Relaxed crystal structures

SnO (Cmce), relaxed in optB86b-vdW:
{"group": "Cmce", "cell": {"a": 4.595, "b": 5.131, "c": 12.085}, "sites": [["Sn", "8f", 0, 0.1867, 0.115], ["O", "8f", 0, 0.2255, 0.9373]]}

GeSi7 (P-43m), relaxed in optB86b-vdW:
{"group": "P-43m", "cell": {"a": 5.483}, "sites": [["Ge", "1a", 0, 0, 0], ["Si", "3c", 0, 0.5, 0.5], ["Si", "4e", 0.2527, 0.2527, 0.2527]]}

PbSe (Fm-3m), relaxed in optB86b-vdW:
{"group": "Fm-3m", "cell": {"a": 6.154}, "sites": [["Pb", "4a", 0, 0, 0], ["Se", "4b", 0.5, 0.5, 0.5]]}
